Relaxed surfaces of Zr3Ge (P42/n)

Miller indices refer to the conventional cell with roughly a = 11.1 Å, c = 5.5 Å. A slab's termination, or an adsorbate's site, needn't be the most stable one. Unless it was free, the lattice is the bulk crystal's, which may come from another functional.

A (101) slab (16 Ge and 48 Zr atoms), relaxed in RPBE:
64
Lattice="11.1931 0 0 0 12.4784 0 0 0 24.3992" pbc="T T F"
Ge 2.388 0.902 7.535
Zr 7.491 9.67 7.828
Zr 8.179 6.368 7.971
Zr 1.916 3.593 8.11
Ge 10.771 5.381 8.331
Zr 4.912 2.138 8.37
Zr 10.344 8.361 8.402
Zr 4.291 11.462 8.384
Zr 1.353 10.995 8.648
Zr 10.909 1.115 8.799
Ge 6.136 4.624 8.757
Zr 5.346 7.402 8.852
Zr 8.748 3.507 9.092
Zr 7.494 0.315 9.238
Ge 3.241 9.142 9.504
Zr 1.791 6.623 9.581
Ge 7.974 8.146 9.984
Zr 9.309 10.696 10.196
Zr 2.515 1.434 10.354
Zr 3.787 4.523 10.407
Zr 5.994 10.014 10.493
Ge 5.079 0.262 10.646
Zr 0.387 3.728 10.619
Zr 9.993 6.451 10.934
Zr 6.407 2.678 11.023
Ge 0.513 11.958 11.04
Zr 0.698 8.968 11.059
Zr 6.832 5.938 11.211
Zr 9.54 1.287 11.579
Zr 3.073 11.025 11.651
Ge 8.852 4.017 11.805
Zr 4.026 7.621 11.802
Ge 2.341 3.298 12.594
Zr 7.167 12.172 12.597
Zr 8.12 8.768 12.749
Zr 1.653 6.028 12.82
Zr 4.361 1.377 13.189
Zr 10.495 10.825 13.34
Zr 4.786 4.637 13.376
Ge 10.68 7.835 13.359
Zr 1.2 0.864 13.465
Zr 10.806 3.587 13.78
Ge 6.114 7.053 13.753
Zr 5.199 9.779 13.906
Zr 7.406 2.791 13.992
Zr 8.678 5.88 14.045
Zr 1.884 9.097 14.203
Ge 3.219 11.647 14.415
Zr 9.403 0.692 14.818
Ge 7.952 10.651 14.896
Zr 3.699 7 15.162
Zr 2.445 3.807 15.308
Zr 5.847 12.391 15.547
Ge 5.057 2.69 15.642
Zr 0.284 6.199 15.6
Zr 9.84 8.798 15.751
Zr 6.281 5.177 16.029
Zr 6.902 8.331 16.016
Zr 0.849 11.432 15.997
Ge 0.422 1.933 16.068
Zr 9.277 3.721 16.289
Zr 3.015 0.946 16.428
Zr 3.702 10.123 16.571
Ge 8.805 6.413 16.865

A (101) slab with H added as an adsorbate (16 Ge, 1 H and 48 Zr atoms), relaxed in RPBE with the first 32 atoms held:
65
Lattice="11.1931 0 0 0 12.4784 0 0 0 24.3992" pbc="T T F"
Ge 2.388 0.902 6.285
Zr 7.491 9.67 6.578
Zr 8.179 6.368 6.721
Zr 1.916 3.593 6.86
Zr 4.912 2.138 7.12
Ge 10.771 5.381 7.081
Zr 4.291 11.462 7.134
Zr 10.344 8.361 7.152
Zr 1.353 10.995 7.398
Zr 10.909 1.115 7.549
Ge 6.136 4.624 7.507
Zr 5.346 7.402 7.602
Zr 8.748 3.507 7.842
Zr 7.494 0.315 7.988
Zr 1.791 6.623 8.331
Ge 3.241 9.142 8.254
Ge 7.974 8.146 8.734
Zr 9.309 10.696 8.946
Zr 2.515 1.434 9.104
Zr 3.787 4.523 9.157
Zr 5.994 10.014 9.243
Ge 5.079 0.262 9.396
Zr 0.387 3.728 9.369
Zr 9.993 6.451 9.684
Zr 6.407 2.678 9.773
Zr 0.698 8.968 9.809
Ge 0.513 11.958 9.79
Zr 6.832 5.938 9.961
Zr 9.54 1.287 10.329
Zr 3.073 11.025 10.401
Ge 8.852 4.017 10.555
Zr 4.026 7.621 10.552
Zr 7.17 12.173 11.348
Ge 2.343 3.298 11.355
Zr 1.643 6.025 11.535
Zr 8.11 8.763 11.5
Zr 4.365 1.374 11.938
Zr 4.791 4.63 12.129
Ge 10.68 7.827 12.123
Zr 10.493 10.821 12.084
Zr 1.205 0.853 12.207
Zr 10.817 3.587 12.522
Ge 6.093 7.052 12.515
Zr 7.415 2.792 12.749
Zr 5.202 9.782 12.654
Zr 8.668 5.873 12.782
Zr 1.896 9.09 12.927
Ge 3.224 11.646 13.168
Zr 9.413 0.693 13.568
Ge 7.948 10.65 13.643
Zr 3.665 6.943 13.955
Zr 2.45 3.857 14.078
Zr 5.849 12.385 14.305
Ge 5.051 2.683 14.393
Zr 0.329 6.197 14.37
Zr 9.844 8.822 14.501
Zr 0.854 11.419 14.741
Ge 0.446 1.93 14.808
Zr 6.306 5.153 14.783
Zr 6.894 8.327 14.769
Zr 9.323 3.754 15.033
H 2.272 5.695 15.127
Zr 3.024 0.928 15.191
Zr 3.699 10.101 15.31
Ge 8.836 6.432 15.6

A (101) slab with H added as an adsorbate (16 Ge, 1 H and 48 Zr atoms), relaxed in RPBE with the first 32 atoms held:
65
Lattice="11.1931 0 0 0 12.4784 0 0 0 24.3992" pbc="T T F"
Ge 2.388 0.902 6.285
Zr 7.491 9.67 6.578
Zr 8.179 6.368 6.721
Zr 1.916 3.593 6.86
Zr 4.912 2.138 7.12
Ge 10.771 5.381 7.081
Zr 4.291 11.462 7.134
Zr 10.344 8.361 7.152
Zr 1.353 10.995 7.398
Zr 10.909 1.115 7.549
Ge 6.136 4.624 7.507
Zr 5.346 7.402 7.602
Zr 8.748 3.507 7.842
Zr 7.494 0.315 7.988
Zr 1.791 6.623 8.331
Ge 3.241 9.142 8.254
Ge 7.974 8.146 8.734
Zr 9.309 10.696 8.946
Zr 2.515 1.434 9.104
Zr 3.787 4.523 9.157
Zr 5.994 10.014 9.243
Ge 5.079 0.262 9.396
Zr 0.387 3.728 9.369
Zr 9.993 6.451 9.684
Zr 6.407 2.678 9.773
Zr 0.698 8.968 9.809
Ge 0.513 11.958 9.79
Zr 6.832 5.938 9.961
Zr 9.54 1.287 10.329
Zr 3.073 11.025 10.401
Ge 8.852 4.017 10.555
Zr 4.026 7.621 10.552
Ge 2.345 3.295 11.347
Zr 7.165 12.173 11.343
Zr 8.111 8.758 11.479
Zr 1.644 6.029 11.574
Zr 4.361 1.373 11.948
Zr 4.793 4.635 12.133
Ge 10.668 7.856 12.139
Zr 10.472 10.83 12.059
Zr 1.191 0.856 12.197
Zr 10.81 3.576 12.536
Ge 6.117 7.059 12.513
Zr 5.19 9.79 12.65
Zr 7.416 2.795 12.749
Zr 8.681 5.872 12.773
Zr 1.894 9.103 12.907
Ge 3.192 11.658 13.193
Zr 9.41 0.677 13.563
Ge 7.939 10.629 13.612
Zr 3.705 7.008 13.916
Zr 2.45 3.797 14.061
Zr 0.29 6.197 14.347
Zr 5.847 12.377 14.307
Ge 5.066 2.687 14.394
Zr 9.904 8.914 14.581
Ge 0.448 1.888 14.805
Zr 6.304 5.178 14.784
Zr 6.872 8.349 14.783
Zr 0.772 11.36 14.787
Zr 9.3 3.75 15.038
Zr 3.05 0.954 15.216
Zr 3.714 10.106 15.322
Ge 8.821 6.457 15.577
H 10.744 10.193 15.947
